Relaxed point defects in Sc4HfN4 (R-3m)

Each is one defect in a periodic cell, named by the atoms that it adds and removes. Nearby atoms may have rearranged, and its site needn't be the most stable one. Unless it was free, the lattice is the bulk crystal's, which may come from another functional.

One interstitial C atom (CHf9N36Sc36), relaxed in LDA with the lattice free:
82
Lattice="4.7223 8.1806 -0.0016 4.7223 -8.1806 0.0016 0 7.2742 -12.9272" pbc="T T T"
N 4.725 2.728 -11.677
N 3.15 5.456 -11.678
N 6.298 5.455 -11.677
N 1.577 8.183 -11.678
N 4.723 8.183 -11.678
N 7.872 8.182 -11.677
N 3.15 10.908 -11.68
N 6.297 10.909 -11.678
N 4.724 13.635 -11.679
Sc 4.716 0.907 -10.354
Sc 3.15 3.637 -10.365
Sc 6.297 3.646 -10.355
Sc 1.569 6.36 -10.355
Sc 4.731 6.36 -10.355
Sc 7.872 6.365 -10.36
Sc 3.15 9.09 -10.365
Sc 6.306 9.088 -10.355
Sc 4.726 11.827 -10.356
N 4.738 -0.9 -9.067
N 3.15 1.833 -9.05
N 1.587 4.54 -9.051
N 4.713 4.54 -9.051
N 7.872 4.53 -9.069
N 6.284 7.281 -9.069
N 6.298 1.821 -9.044
N 3.15 7.273 -9.047
N 4.724 10.001 -9.046
Sc 4.675 -2.695 -7.864
Sc 3.15 -0.055 -7.862
Sc 6.293 -0.001 -7.914
Sc 1.584 2.733 -7.914
Sc 4.716 2.733 -7.914
Sc 7.872 2.734 -7.916
Sc 3.15 5.448 -7.914
Sc 6.348 5.486 -7.865
Sc 4.729 8.179 -7.915
C 3.15 -1.818 -6.468
Sc 4.675 -0.941 -5.073
Sc 7.872 4.6 -5.076
Sc 6.348 7.24 -5.074
Sc 3.15 1.81 -5.022
Sc 6.306 1.811 -5.024
Sc 1.571 4.546 -5.024
Sc 4.729 4.546 -5.024
Sc 3.15 7.277 -5.025
Sc 4.716 9.992 -5.026
N 4.738 -2.736 -3.869
N 3.15 0.015 -3.869
N 6.31 0.005 -3.887
N 1.576 2.724 -3.894
N 4.724 2.724 -3.894
N 7.872 2.711 -3.888
N 6.284 5.444 -3.871
N 3.15 5.452 -3.893
N 4.713 8.185 -3.888
Sc 4.716 -4.543 -2.583
Sc 3.15 -1.821 -2.578
Sc 6.291 -1.815 -2.583
Sc 1.574 0.899 -2.583
Sc 4.726 0.899 -2.583
Sc 7.872 0.907 -2.573
Sc 3.15 3.636 -2.574
Sc 6.306 3.638 -2.584
Sc 4.731 6.365 -2.585
N 4.725 -6.364 -1.26
N 3.15 -3.638 -1.261
N 6.299 -3.638 -1.26
N 1.576 -0.91 -1.261
N 4.724 -0.91 -1.261
N 7.872 -0.912 -1.26
N 3.15 1.817 -1.259
N 6.297 1.816 -1.261
N 4.723 4.542 -1.262
Hf 3.15 -5.455 -0.005
Hf 4.725 -2.729 -0.01
Hf 0.003 -0.001 -0.001
Hf 3.15 -0.002 -0.008
Hf 6.298 -0.001 -0.001
Hf 1.575 2.726 -0.006
Hf 4.725 2.726 -0.006
Hf 3.15 5.453 -0.004
Hf 6.298 5.452 -0.012
